Relaxed crystal structures

ThTe2S (P21/m), relaxed in r2SCAN+rVV10:
{"group": "P2_1/m", "cell": {"a": 5.809, "b": 4.296, "c": 10.133, "beta": 97.53}, "sites": [["Th", "2e", 0.2786, 0.25, 0.636], ["S", "2e", 0.768, 0.25, 0.5471], ["Te", "2e", 0.4167, 0.25, 0.1892], ["Te", "2e", 0.8787, 0.25, 0.1507]]}

YBiTe6 (Amm2), relaxed in r2SCAN+rVV10:
{"group": "Amm2", "cell": {"a": 4.391, "b": 4.311, "c": 25.928}, "sites": [["Y", "2a", 0, 0, 0.1676], ["Te", "2a", 0, 0, 0.2905], ["Bi", "2b", 0.5, 0, 0.8238], ["Te", "2b", 0.5, 0, 0.7041], ["Te", "2a", 0, 0, 0.5739], ["Te", "2b", 0.5, 0, 0.0743], ["Te", "2b", 0.5, 0, 0.4317], ["Te", "2a", 0, 0, 0.9329]]}

YTe5 (P4/nmm), relaxed in PBE:
{"group": "P4/nmm", "origin": 2, "cell": {"a": 4.344, "c": 21.598}, "sites": [["Y", "2c", 0.25, 0.25, 0.4044], ["Te", "2c", 0.25, 0.25, 0.5527], ["Te", "2c", 0.25, 0.25, 0.0784], ["Te", "2c", 0.25, 0.25, 0.9219], ["Te", "4f", 0.75, 0.25, 0.2878]]}

AcTe2F (Amm2), relaxed in r2SCAN+rVV10:
{"group": "Amm2", "cell": {"a": 4.756, "b": 4.345, "c": 32.799}, "sites": [["Ac", "2a", 0, 0, 0], ["Ac", "2a", 0, 0, 0.2182], ["Ac", "2b", 0.5, 0, 0.5823], ["Te", "2a", 0, 0, 0.1107], ["Te", "2a", 0, 0, 0.4125], ["Te", "2a", 0, 0, 0.8013], ["Te", "2b", 0.5, 0, 0.3004], ["Te", "2b", 0.5, 0, 0.6894], ["Te", "2b", 0.5, 0, 0.9172], ["F", "2b", 0.5, 0, 0.0387], ["F", "4c", 0.2429, 0, 0.5177]]}
